Relaxed structures from a DFT study of a free-standing (101) film of 4 cation layers cut from anatase (I41/amd) TiO2; 2×1 cell, with 1 H2O taken up on each face per 39 Å² cell

They can include metastable forms, forms that only their symmetry keeps from distorting, and reference structures, such as a clean host or a free molecule. Many lattices were held, and may come from another functional. Learned potentials proposed many of the starting structures, and made any amorphous part.

A film (4 H, 34 O and 16 Ti atoms), relaxed in r2SCAN+rVV10:
54
Lattice="7.5494 0 0 1.8873 5.1251 0 0 0 29.2" pbc="T T F"
O 1.888 0.756 6.993
H 1.125 1.355 7.013
H 2.649 1.358 7.017
O 3.705 3.004 8.155
O 7.622 3.029 8.212
O 3.795 0.043 8.825
O 7.538 0.062 8.852
Ti 3.782 4.67 8.905
Ti 7.547 4.658 9.066
O 5.662 1.499 9.605
O 1.896 1.468 9.702
Ti 3.77 1.898 9.662
Ti 7.565 1.869 9.672
O 3.8 3.743 10.503
O 7.531 3.744 10.579
O 3.808 1.523 11.658
O 7.527 1.524 11.669
Ti 3.79 3.296 12.448
Ti 7.547 3.295 12.523
O 1.897 3.692 12.557
O 5.664 3.692 12.58
O 5.667 0.045 13.146
O 1.895 0.064 13.11
Ti 3.777 0.445 13.23
Ti 7.559 0.426 13.205
O 3.781 2.242 14.028
O 7.556 2.237 14.046
O 3.782 0.04 15.172
O 7.556 0.045 15.154
Ti 3.785 1.836 15.971
Ti 7.552 1.855 15.995
O 1.896 2.236 16.054
O 5.668 2.218 16.089
O 3.786 3.714 16.621
O 7.553 3.715 16.643
Ti 1.903 4.111 16.677
Ti 5.661 4.11 16.752
O 3.755 0.759 17.541
O 7.585 0.758 17.53
O 1.919 3.663 18.621
O 5.649 3.664 18.697
Ti 3.791 0.384 19.538
Ti 7.545 0.413 19.528
O 5.666 0.814 19.498
O 1.9 0.783 19.595
Ti 1.903 2.749 20.134
O 7.573 2.219 20.348
Ti 5.667 2.737 20.295
O 3.767 2.239 20.375
O 1.826 4.378 20.987
O 5.744 4.403 21.045
H 4.911 0.927 22.186
H 6.435 0.924 22.184
O 5.674 1.527 22.207

A film (4 H, 34 O and 16 Ti atoms), relaxed in r2SCAN+rVV10:
54
Lattice="7.5494 0 0 1.8873 5.1251 0 0 0 29.6" pbc="T T F"
H 1.06 0.679 7.001
O 1.896 0.374 7.368
H 3.331 2.602 7.681
O 3.688 2.949 8.506
O 7.582 3.035 8.612
Ti 3.816 4.853 9.082
O 7.51 0.071 9.245
O 3.81 0.033 9.257
Ti 7.56 4.653 9.463
O 5.653 1.512 10.03
O 1.886 1.426 10.057
Ti 7.529 1.871 10.053
Ti 3.773 1.861 10.197
O 3.784 3.667 10.844
O 7.555 3.735 10.976
O 3.781 1.491 12.051
O 7.53 1.525 12.063
Ti 3.784 3.354 12.749
Ti 7.537 3.303 12.909
O 1.89 3.705 12.948
O 5.658 3.697 12.958
O 1.889 0.064 13.491
O 5.657 0.053 13.544
Ti 7.548 0.435 13.599
Ti 3.772 0.447 13.681
O 3.778 2.248 14.403
O 7.547 2.25 14.436
O 7.552 0.071 15.55
O 3.766 0.057 15.569
Ti 3.779 1.891 16.327
Ti 7.542 1.889 16.383
O 1.886 2.275 16.441
O 5.659 2.251 16.481
O 3.778 3.744 17.016
O 7.542 3.748 17.041
Ti 1.892 4.144 17.074
Ti 5.652 4.145 17.174
O 3.744 0.796 17.928
O 7.576 0.796 17.922
O 1.908 3.71 19.019
O 5.639 3.709 19.096
Ti 3.782 0.445 19.917
Ti 7.534 0.466 19.918
O 5.656 0.868 19.888
O 1.889 0.838 19.988
Ti 1.891 2.802 20.534
O 7.562 2.271 20.748
Ti 5.658 2.793 20.706
O 3.757 2.291 20.77
O 1.815 4.434 21.382
O 5.736 4.461 21.437
H 4.902 0.959 22.56
H 6.426 0.973 22.577
O 5.659 1.568 22.599
